Relaxed structures from a DFT study of these cases:
- a 2-atom Ta cluster on bare WC(0001), ending in W
- a single Ta adatom on bare WC(0001), ending in W
- a 3-atom Ta cluster on bare WC(0001), ending in W
- a 4-atom Ta cluster on bare WC(0001), ending in W

They can include metastable forms and reference structures, such as a clean host or a free molecule. Learned potentials proposed many of the starting structures, and made any amorphous part.

A slab (C36Ta4W48), relaxed in r2SCAN+rVV10 with the first 36 atoms held:
88
Lattice="10.0706 0 0 -5.0353 8.7213 0 0 0 27" pbc="T T F"
W 0 0 2
W 5.035 0 2
W 2.518 1.454 2
W 7.553 1.454 2
W 0 2.907 2
W 5.035 2.907 2
W -2.518 4.361 2
W 2.518 4.361 2
W 0 5.814 2
W 5.035 5.814 2
W -2.518 7.268 2
W 2.518 7.268 2
C 1.678 0 3.416
C 6.714 0 3.416
C -0.839 1.454 3.416
C 4.196 1.454 3.416
C 1.678 2.907 3.416
C 6.714 2.907 3.416
C -0.839 4.361 3.416
C 4.196 4.361 3.416
C -3.357 5.814 3.416
C 1.678 5.814 3.416
C -0.839 7.268 3.416
C 4.196 7.268 3.416
W 0 0 4.833
W 5.035 0 4.833
W 2.518 1.454 4.833
W 7.553 1.454 4.833
W 0 2.907 4.833
W 5.035 2.907 4.833
W -2.518 4.361 4.833
W 2.518 4.361 4.833
W 0 5.814 4.833
W 5.035 5.814 4.833
W -2.518 7.268 4.833
W 2.518 7.268 4.833
C 9.227 1.456 6.247
C -0.842 4.361 6.248
C 1.682 5.812 6.247
C 4.197 7.266 6.248
C 1.68 0.001 6.252
C 4.196 1.454 6.257
C 1.677 2.906 6.251
C 6.709 2.908 6.254
C 4.199 4.357 6.254
C -3.357 5.814 6.253
C -0.839 7.269 6.252
C 1.678 8.72 6.251
W -0.001 0.006 7.659
W 2.514 1.453 7.675
W 7.549 1.458 7.665
W -0.005 2.917 7.663
W 5.031 2.899 7.684
W 2.523 4.359 7.665
W 7.547 4.357 7.673
W 0.005 5.816 7.659
W 5.035 5.807 7.672
W -2.518 7.267 7.672
W 2.529 7.269 7.662
W 0.001 8.718 7.676
C 1.665 0.002 9.089
C 4.187 1.438 9.139
C -0.859 1.489 9.076
C 1.666 2.924 9.085
C 6.698 2.908 9.111
C 4.204 4.347 9.111
C -0.833 4.362 9.075
C 1.719 5.814 9.076
C 6.703 5.795 9.111
C -0.832 7.257 9.089
C 4.194 7.274 9.074
C 1.7 8.719 9.084
W 10.004 0.033 10.443
W 0.061 5.774 10.443
W 7.528 1.446 10.453
W 2.476 1.452 10.516
W -0.006 2.898 10.456
W 5.032 2.903 10.495
W 2.523 4.335 10.453
W -2.49 4.363 10.514
W 5.021 5.839 10.512
W -2.528 7.25 10.505
W 2.512 7.258 10.456
W 0.021 8.685 10.515
Ta 3.685 0.564 12.648
Ta 6.405 5.291 12.64
Ta -1.234 6.561 12.656
Ta -3.766 8.047 12.657

A slab (C36Ta4W48), relaxed in r2SCAN+rVV10 with the first 36 atoms held:
88
Lattice="10.0706 0 0 -5.0353 8.7213 0 0 0 27" pbc="T T F"
W 0 0 2
W 5.035 0 2
W 2.518 1.454 2
W 7.553 1.454 2
W 0 2.907 2
W 5.035 2.907 2
W -2.518 4.361 2
W 2.518 4.361 2
W 0 5.814 2
W 5.035 5.814 2
W -2.518 7.268 2
W 2.518 7.268 2
C 1.678 0 3.416
C 6.714 0 3.416
C -0.839 1.454 3.416
C 4.196 1.454 3.416
C 1.678 2.907 3.416
C 6.714 2.907 3.416
C -0.839 4.361 3.416
C 4.196 4.361 3.416
C -3.357 5.814 3.416
C 1.678 5.814 3.416
C -0.839 7.268 3.416
C 4.196 7.268 3.416
W 0 0 4.833
W 5.035 0 4.833
W 2.518 1.454 4.833
W 7.553 1.454 4.833
W 0 2.907 4.833
W 5.035 2.907 4.833
W -2.518 4.361 4.833
W 2.518 4.361 4.833
W 0 5.814 4.833
W 5.035 5.814 4.833
W -2.518 7.268 4.833
W 2.518 7.268 4.833
C 1.679 0.001 6.255
C 6.715 0.002 6.255
C -0.838 1.453 6.256
C 4.195 1.455 6.254
C 1.677 2.907 6.255
C 6.713 2.908 6.256
C -0.84 4.359 6.253
C 4.197 4.361 6.256
C -3.357 5.813 6.256
C 1.68 5.813 6.255
C -0.841 7.268 6.255
C 4.197 7.268 6.254
W 0.003 0 7.67
W 5.034 0.002 7.662
W 2.516 1.456 7.67
W 7.553 1.453 7.667
W -0.001 2.905 7.67
W 5.034 2.91 7.67
W 2.517 4.361 7.668
W 7.551 4.359 7.67
W -0.001 5.813 7.662
W 5.038 5.814 7.67
W -2.517 7.268 7.667
W 2.52 7.268 7.662
C 1.673 0.018 9.103
C 6.716 0.004 9.099
C -0.821 1.449 9.103
C 4.191 1.462 9.103
C 1.666 2.894 9.103
C 6.701 2.921 9.103
C -0.844 4.352 9.103
C 4.214 4.365 9.103
C 1.681 5.81 9.099
C 6.708 5.796 9.103
C -0.844 7.268 9.099
C 4.206 7.268 9.103
W -0.002 0.002 10.47
W 2.517 1.451 10.47
W 7.568 1.481 10.461
W 0.003 2.908 10.47
W 5.038 2.906 10.47
W 2.533 4.334 10.461
W -2.518 4.363 10.47
W 0.003 5.82 10.498
W 5.033 5.812 10.47
W -2.549 7.268 10.461
W 2.511 7.268 10.498
W 0.003 8.716 10.498
Ta 6.75 0.063 12.639
Ta 1.715 5.751 12.639
Ta -0.913 7.268 12.639
Ta 0.839 7.269 14.363

A slab (C36Ta4W48), relaxed in RPBE with the first 36 atoms held:
88
Lattice="10.0706 0 0 -5.0353 8.7213 0 0 0 27" pbc="T T F"
W 0 0 2
W 5.035 0 2
W 2.518 1.454 2
W 7.553 1.454 2
W 0 2.907 2
W 5.035 2.907 2
W -2.518 4.361 2
W 2.518 4.361 2
W 0 5.814 2
W 5.035 5.814 2
W -2.518 7.268 2
W 2.518 7.268 2
C 1.678 0 3.416
C 6.714 0 3.416
C -0.839 1.454 3.416
C 4.196 1.454 3.416
C 1.678 2.907 3.416
C 6.714 2.907 3.416
C -0.839 4.361 3.416
C 4.196 4.361 3.416
C -3.357 5.814 3.416
C 1.678 5.814 3.416
C -0.839 7.268 3.416
C 4.196 7.268 3.416
W 0 0 4.833
W 5.035 0 4.833
W 2.518 1.454 4.833
W 7.553 1.454 4.833
W 0 2.907 4.833
W 5.035 2.907 4.833
W -2.518 4.361 4.833
W 2.518 4.361 4.833
W 0 5.814 4.833
W 5.035 5.814 4.833
W -2.518 7.268 4.833
W 2.518 7.268 4.833
C 1.68 0.001 6.27
C 4.196 1.454 6.275
C 9.227 1.454 6.266
C 1.677 2.906 6.27
C 6.709 2.909 6.273
C -0.841 4.361 6.267
C 4.199 4.358 6.273
C -3.357 5.814 6.271
C 1.681 5.811 6.266
C -0.84 7.269 6.27
C 4.197 7.266 6.267
C 1.678 8.72 6.27
W -0.001 0.004 7.694
W 2.515 1.453 7.71
W 7.549 1.457 7.7
W -0.004 2.916 7.697
W 5.032 2.901 7.719
W 2.523 4.359 7.7
W 7.547 4.357 7.707
W 0.004 5.816 7.694
W 5.035 5.808 7.707
W -2.519 7.267 7.708
W 2.527 7.269 7.697
W 0 8.719 7.71
C 1.667 0.001 9.143
C -0.857 1.484 9.129
C 1.668 2.921 9.137
C -0.833 4.361 9.128
C 1.713 5.814 9.128
C -0.833 7.258 9.144
C 4.193 7.274 9.127
C 1.696 8.719 9.136
C 4.187 1.439 9.193
C 6.701 2.912 9.163
C 4.206 4.351 9.163
C 6.704 5.797 9.167
W 10.007 0.032 10.513
W 7.531 1.447 10.516
W -0.006 2.898 10.522
W 2.523 4.339 10.516
W 0.059 5.776 10.513
W 2.512 7.259 10.521
W 2.479 1.454 10.585
W 5.034 2.906 10.565
W -2.489 4.364 10.584
W 5.022 5.84 10.582
W -2.527 7.252 10.573
W 0.021 8.689 10.585
Ta 3.705 0.6 12.764
Ta 6.407 5.29 12.758
Ta -1.22 6.58 12.777
Ta -3.758 8.064 12.778

A slab (C36Ta4W48), relaxed in PBEsol with the first 36 atoms held:
88
Lattice="10.0706 0 0 -5.0353 8.7213 0 0 0 27" pbc="T T F"
W 0 0 2
W 5.035 0 2
W 2.518 1.454 2
W 7.553 1.454 2
W 0 2.907 2
W 5.035 2.907 2
W -2.518 4.361 2
W 2.518 4.361 2
W 0 5.814 2
W 5.035 5.814 2
W -2.518 7.268 2
W 2.518 7.268 2
C 1.678 0 3.416
C 6.714 0 3.416
C -0.839 1.454 3.416
C 4.196 1.454 3.416
C 1.678 2.907 3.416
C 6.714 2.907 3.416
C -0.839 4.361 3.416
C 4.196 4.361 3.416
C -3.357 5.814 3.416
C 1.678 5.814 3.416
C -0.839 7.268 3.416
C 4.196 7.268 3.416
W 0 0 4.833
W 5.035 0 4.833
W 2.518 1.454 4.833
W 7.553 1.454 4.833
W 0 2.907 4.833
W 5.035 2.907 4.833
W -2.518 4.361 4.833
W 2.518 4.361 4.833
W 0 5.814 4.833
W 5.035 5.814 4.833
W -2.518 7.268 4.833
W 2.518 7.268 4.833
C 1.679 0.001 6.246
C 9.227 1.455 6.242
C 1.677 2.906 6.246
C 6.709 2.909 6.248
C -0.841 4.36 6.243
C 4.199 4.357 6.248
C 1.682 5.811 6.242
C 6.713 5.813 6.247
C -0.839 7.269 6.246
C 4.197 7.266 6.243
C 1.678 8.72 6.246
C 4.197 1.454 6.251
W -0.002 0.005 7.65
W 0.005 5.815 7.65
W 2.515 1.454 7.666
W 7.548 1.457 7.658
W -0.004 2.916 7.655
W 5.032 2.901 7.677
W 2.523 4.359 7.658
W 7.547 4.356 7.663
W 5.034 5.807 7.663
W -2.518 7.267 7.66
W 2.528 7.269 7.654
W 0.002 8.719 7.666
C 1.666 0.003 9.072
C 4.188 1.439 9.126
C -0.858 1.487 9.066
C 1.666 2.922 9.074
C 6.7 2.911 9.1
C -0.833 4.36 9.064
C 4.206 4.35 9.1
C 1.717 5.814 9.065
C 6.702 5.794 9.095
C -0.831 7.258 9.072
C 4.192 7.273 9.063
C 1.698 8.718 9.073
W 10.007 0.032 10.425
W 7.529 1.447 10.432
W -0.006 2.899 10.438
W 2.523 4.337 10.432
W 0.059 5.776 10.425
W 2.513 7.258 10.437
W 2.477 1.45 10.496
W 5.032 2.903 10.482
W -2.489 4.368 10.496
W 5.025 5.843 10.495
W -2.528 7.25 10.473
W 0.018 8.685 10.496
Ta 3.682 0.56 12.622
Ta 6.435 5.34 12.616
Ta -1.221 6.588 12.627
Ta -3.749 8.067 12.628

A slab (C36Ta4W48), relaxed in RPBE with the first 36 atoms held:
88
Lattice="10.0706 0 0 -5.0353 8.7213 0 0 0 27" pbc="T T F"
W 0 0 2
W 5.035 0 2
W 2.518 1.454 2
W 7.553 1.454 2
W 0 2.907 2
W 5.035 2.907 2
W -2.518 4.361 2
W 2.518 4.361 2
W 0 5.814 2
W 5.035 5.814 2
W -2.518 7.268 2
W 2.518 7.268 2
C 1.678 0 3.416
C 6.714 0 3.416
C -0.839 1.454 3.416
C 4.196 1.454 3.416
C 1.678 2.907 3.416
C 6.714 2.907 3.416
C -0.839 4.361 3.416
C 4.196 4.361 3.416
C -3.357 5.814 3.416
C 1.678 5.814 3.416
C -0.839 7.268 3.416
C 4.196 7.268 3.416
W 0 0 4.833
W 5.035 0 4.833
W 2.518 1.454 4.833
W 7.553 1.454 4.833
W 0 2.907 4.833
W 5.035 2.907 4.833
W -2.518 4.361 4.833
W 2.518 4.361 4.833
W 0 5.814 4.833
W 5.035 5.814 4.833
W -2.518 7.268 4.833
W 2.518 7.268 4.833
C 1.679 0.001 6.274
C 6.715 0.002 6.273
C -0.838 1.453 6.274
C 4.196 1.454 6.272
C 1.678 2.907 6.274
C 6.712 2.908 6.274
C -0.84 4.36 6.272
C 4.197 4.361 6.274
C -3.357 5.813 6.274
C 1.679 5.813 6.273
C -0.841 7.268 6.273
C 4.196 7.268 6.272
W 0.002 0 7.705
W 5.035 0.001 7.699
W 2.517 1.455 7.705
W 7.552 1.453 7.702
W -0.001 2.906 7.705
W 5.034 2.909 7.705
W 2.517 4.362 7.703
W 7.552 4.359 7.705
W -0.001 5.813 7.699
W 5.037 5.814 7.705
W -2.517 7.268 7.703
W 2.519 7.268 7.699
C 1.673 0.016 9.154
C 6.716 0.003 9.155
C -0.822 1.45 9.154
C 4.193 1.458 9.155
C 1.667 2.894 9.154
C 6.703 2.92 9.154
C -0.842 4.356 9.155
C 4.213 4.364 9.154
C 1.68 5.811 9.155
C 6.708 5.798 9.154
C -0.843 7.268 9.155
C 4.201 7.268 9.156
W -0.002 0.002 10.535
W 2.517 1.451 10.535
W 7.569 1.482 10.53
W 0.003 2.908 10.535
W 5.038 2.907 10.535
W 2.534 4.333 10.53
W -2.518 4.364 10.535
W 5.033 5.812 10.535
W -2.55 7.268 10.53
W 0.002 5.818 10.573
W 2.514 7.268 10.573
W 0.002 8.718 10.573
Ta 6.755 0.071 12.754
Ta 1.72 5.744 12.754
Ta -0.921 7.268 12.754
Ta 0.839 7.269 14.528

A slab (C36Ta4W48), relaxed in PBEsol with the first 36 atoms held:
88
Lattice="10.0706 0 0 -5.0353 8.7213 0 0 0 27" pbc="T T F"
W 0 0 2
W 5.035 0 2
W 2.518 1.454 2
W 7.553 1.454 2
W 0 2.907 2
W 5.035 2.907 2
W -2.518 4.361 2
W 2.518 4.361 2
W 0 5.814 2
W 5.035 5.814 2
W -2.518 7.268 2
W 2.518 7.268 2
C 1.678 0 3.416
C 6.714 0 3.416
C -0.839 1.454 3.416
C 4.196 1.454 3.416
C 1.678 2.907 3.416
C 6.714 2.907 3.416
C -0.839 4.361 3.416
C 4.196 4.361 3.416
C -3.357 5.814 3.416
C 1.678 5.814 3.416
C -0.839 7.268 3.416
C 4.196 7.268 3.416
W 0 0 4.833
W 5.035 0 4.833
W 2.518 1.454 4.833
W 7.553 1.454 4.833
W 0 2.907 4.833
W 5.035 2.907 4.833
W -2.518 4.361 4.833
W 2.518 4.361 4.833
W 0 5.814 4.833
W 5.035 5.814 4.833
W -2.518 7.268 4.833
W 2.518 7.268 4.833
C 1.679 0.001 6.249
C 6.715 0.002 6.249
C -0.838 1.453 6.249
C 4.196 1.454 6.247
C 1.678 2.907 6.249
C 6.713 2.908 6.249
C -0.84 4.36 6.247
C 4.197 4.361 6.249
C -3.357 5.813 6.249
C 1.68 5.813 6.249
C -0.841 7.268 6.249
C 4.197 7.268 6.247
W 0.002 0 7.662
W 5.034 0.002 7.653
W 2.516 1.456 7.662
W 7.553 1.453 7.659
W -0.001 2.905 7.662
W 5.034 2.909 7.662
W 2.517 4.361 7.659
W 7.552 4.359 7.662
W -0.001 5.813 7.653
W 5.038 5.814 7.662
W -2.517 7.268 7.659
W 2.52 7.268 7.653
C 1.673 0.018 9.09
C 6.716 0.004 9.085
C -0.822 1.45 9.09
C 4.192 1.461 9.09
C 1.666 2.894 9.09
C 6.701 2.921 9.09
C -0.843 4.354 9.09
C 4.214 4.365 9.09
C 1.681 5.81 9.085
C 6.708 5.797 9.09
C -0.844 7.268 9.085
C 4.205 7.268 9.09
W 10.069 0.001 10.45
W 2.518 1.451 10.45
W 7.568 1.481 10.444
W 0.002 2.908 10.45
W 5.037 2.906 10.45
W 2.533 4.334 10.444
W -2.518 4.363 10.45
W 5.033 5.813 10.45
W -2.549 7.268 10.444
W 0.003 5.82 10.479
W 2.511 7.268 10.479
W 0.003 8.716 10.479
Ta 6.745 0.055 12.612
Ta 1.71 5.759 12.612
Ta -0.903 7.268 12.612
Ta 0.839 7.268 14.344
